Relaxed structures from a DFT study of Zr on Si's site at the extrinsic stacking fault on (111) in Si (Fd-3m)

They can include metastable forms, forms that only their symmetry keeps from distorting, and reference structures, such as a clean host or a free molecule. Many lattices were held, and may come from another functional. Learned potentials proposed many of the starting structures, and made any amorphous part.

A periodic cell with the fault and a point defect at one site (239 Si and 1 Zr atoms), relaxed in r2SCAN:
240
Lattice="11.54 -6.6626 0 0 13.3252 0 0 0 31.4439" pbc="T T T"
Si 9.632 -3.339 2.336
Si 0.022 -0.004 2.324
Si 3.864 -0.009 2.337
Si 7.715 -0.013 2.339
Si 1.939 3.322 2.333
Si 5.787 3.321 2.337
Si 9.634 3.323 2.333
Si 3.861 6.645 2.324
Si 0.015 6.653 2.336
Si 7.709 6.655 2.334
Si 1.938 9.983 2.333
Si 5.785 9.983 2.334
Si 7.709 -4.45 3.121
Si 1.939 -1.12 3.116
Si 5.79 -1.121 3.117
Si 9.639 -1.123 3.132
Si 0.016 2.213 3.116
Si 3.862 2.212 3.12
Si 7.713 2.209 3.118
Si 1.938 5.542 3.116
Si 5.786 5.543 3.116
Si 9.643 5.55 3.102
Si 0.016 8.874 3.12
Si 3.862 8.862 3.102
Si 9.656 5.553 5.449
Si 3.866 8.849 5.449
Si 7.714 -4.454 5.476
Si 1.946 -1.125 5.47
Si 5.796 -1.127 5.471
Si 9.652 -1.131 5.492
Si 0.021 2.212 5.47
Si 3.864 2.211 5.474
Si 7.72 2.207 5.471
Si 1.942 5.538 5.47
Si 5.793 5.539 5.47
Si 0.02 8.871 5.476
Si 7.74 4.442 6.214
Si 3.87 11.064 6.214
Si 9.641 -5.56 6.257
Si 7.72 -2.234 6.264
Si 1.94 1.099 6.254
Si 5.791 1.098 6.25
Si 9.641 1.094 6.264
Si 0.04 4.419 6.288
Si 3.865 4.433 6.254
Si 1.942 7.756 6.257
Si 5.791 7.758 6.257
Si 0.023 11.094 6.257
Si 9.643 -5.558 8.614
Si 7.728 -2.237 8.621
Si 1.936 1.107 8.607
Si 5.793 1.097 8.605
Si 9.648 1.088 8.621
Si 3.856 4.432 8.607
Si 7.755 4.45 8.553
Si 1.941 7.753 8.614
Si 5.79 7.758 8.615
Si 3.87 11.045 8.553
Si 0.023 11.094 8.615
Si 0.072 4.4 8.654
Si 3.855 -0.064 9.284
Si 5.83 3.355 9.285
Si 5.796 -3.344 9.391
Si 9.66 -3.34 9.411
Si 0.02 -0.011 9.405
Si 7.712 -0.011 9.391
Si 9.641 3.315 9.391
Si 0.029 6.63 9.411
Si 3.866 6.651 9.405
Si 7.72 6.657 9.393
Si 1.941 9.974 9.393
Si 1.997 3.289 9.502
Si 3.705 -0.241 11.586
Si 5.909 3.574 11.585
Si 7.685 0.004 11.743
Si 9.642 3.317 11.748
Si 5.795 9.977 11.748
Si 11.534 -6.655 11.762
Si 9.701 -3.329 11.766
Si 0.04 6.589 11.766
Si 3.838 6.662 11.762
Si 7.736 6.717 11.752
Si 1.898 9.93 11.751
Si 2.244 3.146 11.88
Si 7.757 -4.405 12.543
Si 5.742 -1.117 12.512
Si 9.623 -1.114 12.543
Si 0.127 2.235 12.546
Si 7.685 2.247 12.514
Si 1.973 5.435 12.545
Si 9.619 5.549 12.544
Si 0 8.811 12.543
Si 3.851 8.882 12.544
Si 5.814 5.671 12.554
Si 1.842 12.118 12.554
Zr 4.571 1.803 12.826
Si 7.664 -4.418 14.917
Si 11.504 -4.435 14.918
Si 5.732 -1.076 14.903
Si 9.602 -1.102 14.916
Si 7.644 2.236 14.903
Si 11.504 2.235 14.917
Si 1.9 5.581 14.918
Si 5.755 5.565 14.925
Si 9.595 5.574 14.918
Si 3.817 8.892 14.918
Si 1.904 12.221 14.925
Si 3.68 2.318 15.177
Si 11.521 -6.652 15.714
Si 5.731 -3.308 15.699
Si 9.586 -3.321 15.712
Si 3.807 0.03 15.74
Si 7.672 0.011 15.691
Si 11.516 0.021 15.712
Si 5.723 3.35 15.74
Si 9.576 3.353 15.699
Si 3.828 6.674 15.714
Si 7.671 6.683 15.713
Si 1.894 10.002 15.712
Si 1.776 3.417 15.826
Si 5.748 -3.316 18.056
Si 9.597 -3.319 18.067
Si 3.83 -0.004 18.088
Si 7.674 0.011 18.051
Si 11.52 0.011 18.067
Si 5.764 3.348 18.088
Si 9.593 3.343 18.056
Si 1.864 3.366 18.145
Si 3.832 6.674 18.066
Si 7.679 6.677 18.065
Si 11.523 6.67 18.066
Si 1.904 9.999 18.065
Si 7.672 -2.21 18.844
Si 9.596 1.123 18.844
Si 11.52 4.447 18.847
Si 5.755 7.787 18.847
Si 9.601 -5.54 18.853
Si 11.489 -2.192 18.903
Si 1.902 1.119 18.86
Si 5.756 1.118 18.852
Si 3.828 4.456 18.86
Si 7.684 4.46 18.865
Si 1.905 7.78 18.853
Si 3.826 11.103 18.865
Si 9.606 -5.544 21.227
Si 7.678 -2.213 21.221
Si 1.91 1.115 21.232
Si 5.759 1.117 21.226
Si 9.601 1.119 21.221
Si 11.527 4.446 21.223
Si 3.836 4.451 21.232
Si 7.686 4.453 21.235
Si 1.911 7.778 21.227
Si 5.759 7.782 21.223
Si 3.832 11.105 21.235
Si 11.512 -2.205 21.262
Si 5.76 -3.325 22.016
Si 9.594 -3.327 22.025
Si 3.836 0.005 22.014
Si 7.682 0.006 22.013
Si 11.525 0.017 22.025
Si 1.909 3.34 22.016
Si 5.761 3.338 22.014
Si 9.606 3.337 22.016
Si 3.837 6.672 22.015
Si 7.683 6.674 22.016
Si 11.527 6.666 22.015
Si 1.908 9.997 22.016
Si 5.765 -3.329 24.368
Si 9.605 -3.33 24.374
Si 3.842 0.002 24.366
Si 7.688 0.002 24.366
Si 11.533 0.008 24.374
Si 1.918 3.334 24.368
Si 5.766 3.333 24.366
Si 9.612 3.333 24.368
Si 3.842 6.667 24.367
Si 7.687 6.667 24.368
Si 11.534 6.664 24.367
Si 1.916 9.996 24.368
Si 11.534 -4.44 25.149
Si 1.919 -1.108 25.149
Si 5.766 -1.108 25.15
Si 3.843 2.222 25.148
Si 7.689 2.223 25.15
Si 1.919 5.556 25.149
Si 5.766 5.554 25.149
Si 9.611 5.554 25.15
Si 3.842 8.887 25.15
Si 9.611 -1.108 25.151
Si 11.535 2.226 25.156
Si 7.686 8.885 25.157
Si 1.925 -1.112 27.503
Si 5.772 -1.112 27.504
Si 9.618 -1.112 27.504
Si 0.002 2.219 27.503
Si 3.85 2.218 27.501
Si 7.695 2.219 27.504
Si 1.925 5.551 27.503
Si 5.772 5.55 27.503
Si 9.617 5.551 27.504
Si 0.001 8.883 27.508
Si 3.848 8.882 27.504
Si 7.693 8.882 27.508
Si 9.619 -5.554 28.287
Si 3.849 -2.222 28.287
Si 7.696 -2.222 28.288
Si 1.928 1.109 28.283
Si 5.774 1.108 28.289
Si 9.619 1.109 28.288
Si 0.002 4.44 28.286
Si 3.85 4.438 28.283
Si 7.696 4.44 28.287
Si 1.925 7.771 28.287
Si 5.771 7.771 28.287
Si 0.002 11.104 28.287
Si 9.626 -5.556 30.64
Si 3.855 -2.226 30.641
Si 7.702 -2.226 30.641
Si 1.936 1.106 30.636
Si 5.781 1.104 30.644
Si 9.626 1.105 30.641
Si 0.009 4.436 30.641
Si 3.856 4.433 30.637
Si 7.702 4.437 30.642
Si 1.932 7.767 30.64
Si 5.778 7.767 30.64
Si 0.009 11.1 30.64
Si 5.78 -3.338 31.424
Si 9.626 -3.336 31.425
Si 0.013 -0.003 31.417
Si 3.857 -0.006 31.426
Si 7.706 -0.007 31.428
Si 1.934 3.325 31.423
Si 5.78 3.325 31.426
Si 9.627 3.326 31.424
Si 0.009 6.657 31.425
Si 3.856 6.652 31.418
Si 7.703 6.658 31.424
Si 1.932 9.988 31.423

A periodic cell with the fault and a point defect at one site (239 Si and 1 Zr atoms), relaxed in r2SCAN:
240
Lattice="11.54 -6.6626 0 0 13.3252 0 0 0 31.4439" pbc="T T T"
Si 5.771 -3.331 2.337
Si 9.617 -3.329 2.339
Si 0.001 0 2.338
Si 3.846 0.001 2.335
Si 7.694 0.002 2.337
Si 1.924 3.33 2.335
Si 5.773 3.333 2.338
Si 9.62 3.333 2.336
Si 0.001 6.663 2.337
Si 3.849 6.662 2.337
Si 7.697 6.664 2.337
Si 1.926 9.993 2.339
Si 7.695 -4.44 3.121
Si 1.925 -1.11 3.121
Si 5.77 -1.108 3.115
Si 9.618 -1.106 3.122
Si 0.001 2.222 3.121
Si 3.85 2.222 3.118
Si 7.699 2.224 3.12
Si 1.926 5.551 3.115
Si 5.776 5.555 3.12
Si 9.619 5.553 3.121
Si 0.003 8.884 3.121
Si 3.851 8.882 3.122
Si 7.7 -4.435 5.475
Si 1.93 -1.107 5.474
Si 5.774 -1.103 5.467
Si 9.623 -1.1 5.477
Si 0.006 2.225 5.474
Si 3.857 2.227 5.471
Si 7.707 2.229 5.473
Si 1.932 5.552 5.467
Si 5.784 5.559 5.473
Si 9.624 5.556 5.475
Si 0.009 8.886 5.475
Si 3.859 8.883 5.477
Si 7.696 -2.21 6.249
Si 5.784 1.119 6.249
Si 3.862 4.45 6.249
Si 1.934 7.769 6.249
Si 9.623 -5.548 6.257
Si 3.856 -2.218 6.253
Si 1.934 1.116 6.253
Si 9.627 1.121 6.268
Si 0.007 4.448 6.253
Si 7.704 4.448 6.266
Si 5.784 7.777 6.268
Si 0.007 11.108 6.257
Si 9.629 -5.546 8.61
Si 3.86 -2.218 8.606
Si 7.694 -2.202 8.6
Si 1.94 1.12 8.604
Si 5.794 1.125 8.6
Si 9.633 1.13 8.627
Si 0.009 4.452 8.606
Si 3.872 4.455 8.6
Si 7.711 4.452 8.623
Si 1.941 7.764 8.6
Si 5.796 7.777 8.627
Si 0.012 11.112 8.61
Si 5.783 -3.322 9.399
Si 9.613 -3.315 9.367
Si 0.018 0.01 9.389
Si 3.874 0.012 9.367
Si 7.71 0.016 9.4
Si 1.948 3.349 9.367
Si 5.786 3.34 9.401
Si 9.634 3.353 9.424
Si 0.015 6.67 9.399
Si 3.869 6.669 9.4
Si 7.721 6.666 9.424
Si 1.936 9.982 9.367
Si 9.603 -3.304 11.71
Si 0.018 0.01 11.741
Si 3.89 0.012 11.711
Si 1.956 3.363 11.711
Si 1.941 9.969 11.71
Si 5.788 -3.323 11.754
Si 7.716 0.024 11.756
Si 5.789 3.342 11.758
Si 9.64 3.379 11.785
Si 0.017 6.673 11.754
Si 3.879 6.67 11.756
Si 7.746 6.659 11.785
Si 1.974 -1.126 12.423
Si 0.012 2.272 12.423
Si 7.709 -4.436 12.543
Si 5.796 -1.098 12.535
Si 9.63 -1.097 12.541
Si 3.855 2.225 12.522
Si 1.947 5.568 12.536
Si 0.013 8.893 12.543
Si 3.865 8.888 12.541
Si 7.718 2.247 12.553
Si 5.804 5.56 12.553
Si 9.676 5.586 12.651
Si 11.42 -4.185 14.732
Si 2.086 11.982 14.732
Si 5.809 -1.096 14.91
Si 9.593 -1.054 14.917
Si 3.828 2.21 14.899
Si 11.532 2.22 14.919
Si 7.728 2.293 14.928
Si 5.85 5.546 14.928
Si 1.956 5.578 14.91
Si 3.884 8.835 14.917
Si 7.688 8.877 14.919
Si 9.928 5.732 15.048
Si 5.774 -3.327 15.704
Si 9.542 -3.249 15.711
Si 3.851 -0.038 15.67
Si 7.701 0.071 15.706
Si 5.767 3.329 15.703
Si 1.893 3.354 15.67
Si 9.666 3.444 15.704
Si 3.912 6.633 15.706
Si 7.815 6.649 15.704
Si 0.006 6.663 15.704
Si 1.958 9.888 15.711
Zr 0.732 0.422 15.984
Si 3.797 -0.024 18.041
Si 1.878 3.3 18.041
Si 9.598 -3.334 18.065
Si 7.661 -0.007 18.056
Si 11.517 -0.006 18.057
Si 5.753 3.322 18.054
Si 9.595 3.31 18.056
Si 3.824 6.638 18.056
Si 7.665 6.654 18.056
Si 1.911 9.979 18.065
Si 5.753 9.977 18.057
Si 11.369 6.563 18.298
Si 7.669 -2.228 18.848
Si 11.515 -2.228 18.849
Si 5.729 1.101 18.836
Si 9.584 1.095 18.848
Si 3.818 4.411 18.836
Si 1.905 7.756 18.848
Si 5.74 7.752 18.848
Si 3.829 11.086 18.849
Si 1.852 1.069 18.861
Si 11.513 4.343 18.935
Si 7.678 4.433 18.851
Si 9.518 7.799 18.935
Si 7.669 -2.23 21.224
Si 11.517 -2.234 21.224
Si 1.89 1.091 21.24
Si 5.741 1.098 21.213
Si 9.591 1.095 21.223
Si 3.822 4.422 21.213
Si 7.673 4.43 21.227
Si 1.903 7.756 21.224
Si 5.744 7.759 21.223
Si 3.824 11.09 21.224
Si 11.519 4.394 21.289
Si 9.564 7.779 21.289
Si 9.591 -3.324 22.039
Si 3.824 -0.015 22.011
Si 7.665 -0.011 22.009
Si 11.517 -0.012 22.012
Si 1.899 3.319 22.011
Si 5.747 3.318 22.007
Si 9.581 3.305 22.038
Si 3.824 6.644 22.009
Si 7.653 6.645 22.038
Si 11.503 6.641 22.022
Si 1.917 9.968 22.039
Si 5.748 9.98 22.012
Si 9.598 -3.33 24.385
Si 3.826 -0.011 24.366
Si 7.671 -0.009 24.365
Si 11.522 -0.01 24.367
Si 1.904 3.319 24.366
Si 5.75 3.32 24.364
Si 9.59 3.315 24.384
Si 3.828 6.648 24.365
Si 7.666 6.648 24.384
Si 11.519 6.651 24.373
Si 1.915 9.977 24.385
Si 5.752 9.983 24.367
Si 5.751 -1.121 25.15
Si 3.828 2.21 25.149
Si 1.905 5.541 25.15
Si 11.522 -4.451 25.153
Si 9.597 -1.111 25.159
Si 7.668 2.208 25.159
Si 11.524 2.21 25.154
Si 5.746 5.537 25.159
Si 9.596 5.54 25.157
Si 3.837 8.867 25.159
Si 7.675 8.875 25.154
Si 1.906 12.204 25.153
Si 11.528 -4.448 27.506
Si 5.757 -1.118 27.505
Si 9.603 -1.112 27.511
Si 3.834 2.213 27.504
Si 7.677 2.212 27.511
Si 11.529 2.213 27.508
Si 1.911 5.544 27.505
Si 5.754 5.542 27.511
Si 9.604 5.545 27.509
Si 3.839 8.873 27.511
Si 7.681 8.877 27.508
Si 1.912 12.207 27.506
Si 7.682 -2.226 28.29
Si 11.528 -2.226 28.289
Si 1.912 1.104 28.288
Si 5.756 1.103 28.292
Si 9.605 1.107 28.293
Si 3.833 4.433 28.292
Si 7.681 4.434 28.291
Si 11.53 4.435 28.29
Si 1.913 7.765 28.29
Si 5.761 7.764 28.294
Si 9.606 7.767 28.29
Si 3.836 11.096 28.289
Si 7.687 -2.223 30.644
Si 11.534 -2.224 30.643
Si 1.917 1.107 30.642
Si 5.763 1.107 30.645
Si 9.611 1.109 30.646
Si 3.84 4.437 30.645
Si 7.688 4.439 30.645
Si 11.536 4.438 30.644
Si 1.919 7.769 30.644
Si 5.766 7.769 30.646
Si 9.612 7.771 30.644
Si 3.841 11.1 30.643
Si 9.612 -3.333 31.429
Si 3.84 -0.003 31.427
Si 7.689 -0.002 31.428
Si 11.535 -0.002 31.427
Si 1.917 3.327 31.427
Si 5.766 3.329 31.428
Si 9.613 3.33 31.428
Si 3.843 6.659 31.428
Si 7.691 6.66 31.428
Si 11.536 6.66 31.427
Si 1.92 9.99 31.429
Si 5.766 9.991 31.427

A periodic cell with the fault and a point defect at one site (239 Si and 1 Zr atoms), relaxed in r2SCAN:
240
Lattice="11.54 -6.6626 0 0 13.3252 0 0 0 31.4439" pbc="T T T"
Si 9.618 -3.334 2.343
Si 3.846 -0.002 2.343
Si 7.694 -0.002 2.341
Si 1.923 3.329 2.343
Si 5.768 3.328 2.345
Si 9.617 3.33 2.343
Si 0 6.663 2.345
Si 3.847 6.66 2.341
Si 7.694 6.66 2.343
Si 1.924 9.993 2.343
Si 5.773 9.99 2.345
Si 0 13.323 2.344
Si 5.771 -1.113 3.128
Si 9.618 -1.112 3.128
Si 0 2.218 3.131
Si 3.844 2.217 3.134
Si 7.693 2.219 3.128
Si 5.77 5.55 3.128
Si 1.923 5.55 3.128
Si 9.618 5.551 3.131
Si 0.001 8.886 3.133
Si 3.848 8.882 3.128
Si 7.697 8.879 3.134
Si 1.923 12.213 3.131
Si 5.77 -1.113 5.484
Si 9.618 -1.112 5.484
Si 0 2.218 5.49
Si 3.841 2.216 5.493
Si 7.693 2.219 5.484
Si 5.77 5.549 5.484
Si 1.923 5.551 5.484
Si 9.618 5.551 5.49
Si 0 8.888 5.492
Si 3.848 8.882 5.484
Si 7.699 8.878 5.493
Si 1.923 12.214 5.49
Si 7.695 -2.223 6.27
Si 1.916 1.104 6.288
Si 5.769 1.108 6.27
Si 9.617 1.11 6.27
Si 0 4.44 6.273
Si 3.846 4.439 6.27
Si 7.694 4.44 6.272
Si 1.924 7.773 6.27
Si 5.772 7.771 6.27
Si 9.624 7.767 6.288
Si 0 11.111 6.287
Si 3.847 11.103 6.272
Si 7.693 -2.223 8.625
Si 5.77 1.109 8.625
Si 9.617 1.108 8.624
Si 0 4.44 8.629
Si 3.847 4.44 8.625
Si 7.694 4.44 8.629
Si 1.923 7.771 8.625
Si 5.77 7.771 8.624
Si 3.846 11.103 8.629
Si 1.922 1.108 8.653
Si 9.618 7.771 8.653
Si 0 11.105 8.652
Si 9.616 -3.329 9.419
Si 3.851 -0.003 9.419
Si 7.694 -0.002 9.406
Si 1.925 3.334 9.419
Si 5.77 3.329 9.41
Si 9.614 3.327 9.419
Si 0 6.661 9.41
Si 3.847 6.661 9.406
Si 7.69 6.66 9.419
Si 1.926 9.99 9.419
Si 5.77 9.992 9.41
Si 0 -0.001 9.467
Si 9.605 -3.331 11.772
Si 3.854 0.007 11.772
Si 7.694 -0.002 11.756
Si 1.935 3.331 11.772
Si 5.776 3.333 11.762
Si 9.621 3.319 11.771
Si 0 6.654 11.762
Si 3.847 6.661 11.756
Si 7.686 6.67 11.772
Si 1.919 9.982 11.771
Si 5.764 9.996 11.762
Si 0 13.324 11.858
Si 1.986 -1.148 12.618
Si 5.778 -1.111 12.555
Si 9.613 -1.106 12.556
Si 3.856 2.224 12.557
Si 7.691 2.213 12.555
Si 0 2.292 12.619
Si 9.554 5.515 12.618
Si 1.928 5.556 12.556
Si 5.763 5.551 12.555
Si 0 8.871 12.557
Si 3.849 8.875 12.555
Si 7.684 8.887 12.557
Zr -0.001 13.323 14.689
Si 7.688 -4.44 14.925
Si 5.823 -1.125 14.923
Si 9.601 -1.059 14.923
Si 3.853 2.223 14.925
Si 7.656 2.18 14.923
Si 5.717 5.538 14.923
Si 1.938 5.603 14.923
Si 3.885 8.842 14.922
Si 0.001 8.875 14.925
Si 0.001 2.539 14.98
Si 9.339 5.39 14.978
Si 2.2 12.054 14.98
Si 9.545 -3.244 15.742
Si 3.959 0.017 15.741
Si 7.693 -0.002 15.727
Si 9.577 3.223 15.741
Si 5.771 3.33 15.72
Si 1.996 3.417 15.742
Si 0 6.661 15.72
Si 3.847 6.661 15.727
Si 7.581 6.679 15.741
Si 1.965 9.886 15.741
Si 5.77 9.992 15.72
Si 0 -0.001 17.642
Si 5.772 -3.333 18.07
Si 9.609 -3.337 18.081
Si 3.847 0.008 18.08
Si 7.694 -0.002 18.076
Si 1.932 3.326 18.081
Si 5.769 3.329 18.07
Si 9.625 3.325 18.08
Si 0 6.663 18.07
Si 3.847 6.661 18.076
Si 7.694 6.67 18.081
Si 1.916 9.988 18.08
Si 9.693 -5.598 18.748
Si 1.848 1.065 18.748
Si 0 11.191 18.748
Si 0 4.44 18.845
Si 7.693 4.44 18.845
Si 3.847 11.103 18.845
Si 7.69 -2.222 18.863
Si 5.772 1.111 18.862
Si 9.618 1.106 18.862
Si 3.85 4.44 18.863
Si 1.922 7.769 18.863
Si 5.769 7.774 18.862
Si 9.637 -5.565 21.148
Si 1.904 1.097 21.148
Si 0 11.126 21.148
Si 7.693 -2.224 21.231
Si 5.769 1.109 21.231
Si 9.618 1.109 21.231
Si 0 4.441 21.218
Si 3.847 4.439 21.231
Si 7.693 4.44 21.218
Si 1.923 7.772 21.231
Si 5.771 7.772 21.231
Si 3.848 11.102 21.218
Si 9.621 -3.351 21.985
Si 0 -0.001 21.987
Si 3.829 0.005 21.985
Si 7.694 -0.002 22.017
Si 1.92 3.311 21.985
Si 5.773 3.331 22.014
Si 9.632 3.342 21.985
Si 0 6.659 22.014
Si 3.847 6.661 22.017
Si 7.712 6.667 21.985
Si 1.909 10.005 21.985
Si 5.768 9.993 22.014
Si 9.618 -3.342 24.345
Si 3.838 0.001 24.345
Si 1.922 3.32 24.345
Si 9.624 3.335 24.345
Si 7.702 6.664 24.345
Si 1.917 9.998 24.345
Si 0 13.324 24.345
Si 7.693 -0.002 24.367
Si 5.772 3.33 24.365
Si 0 6.659 24.365
Si 3.847 6.661 24.367
Si 5.769 9.993 24.365
Si 5.763 -1.109 25.14
Si 9.617 -1.12 25.14
Si 0 2.215 25.139
Si 3.845 2.218 25.141
Si 7.701 2.223 25.14
Si 1.924 5.542 25.14
Si 5.777 5.554 25.14
Si 9.62 5.552 25.139
Si 0 8.884 25.141
Si 3.84 8.886 25.14
Si 7.695 8.88 25.141
Si 1.92 12.215 25.139
Si 5.767 -1.111 27.498
Si 9.617 -1.117 27.498
Si 0 2.218 27.497
Si 3.846 2.218 27.498
Si 7.697 2.221 27.497
Si 1.923 5.546 27.497
Si 5.774 5.552 27.498
Si 9.618 5.55 27.497
Si 0 8.882 27.498
Si 3.843 8.883 27.498
Si 7.694 8.881 27.498
Si 1.923 12.213 27.497
Si 7.692 -2.223 28.283
Si 1.923 1.108 28.285
Si 5.772 1.11 28.283
Si 9.618 1.106 28.283
Si 0 4.437 28.287
Si 3.849 4.44 28.283
Si 7.696 4.441 28.287
Si 1.923 7.769 28.283
Si 5.769 7.773 28.283
Si 9.618 7.771 28.285
Si 0 11.103 28.285
Si 3.845 11.103 28.287
Si 7.693 -2.223 30.641
Si 1.923 1.108 30.642
Si 5.771 1.109 30.641
Si 9.618 1.108 30.641
Si 0 4.439 30.644
Si 3.848 4.439 30.641
Si 7.694 4.44 30.644
Si 1.923 7.77 30.641
Si 5.77 7.771 30.641
Si 9.617 7.77 30.642
Si 0 11.103 30.642
Si 3.847 11.102 30.644
Si 9.617 -3.334 31.429
Si 3.847 -0.002 31.429
Si 7.694 -0.002 31.428
Si 1.924 3.329 31.429
Si 5.77 3.329 31.431
Si 9.618 3.329 31.429
Si 0.001 6.661 31.43
Si 3.847 6.66 31.428
Si 7.694 6.661 31.429
Si 1.923 9.992 31.429
Si 5.771 9.991 31.431
Si 0.001 13.323 31.43
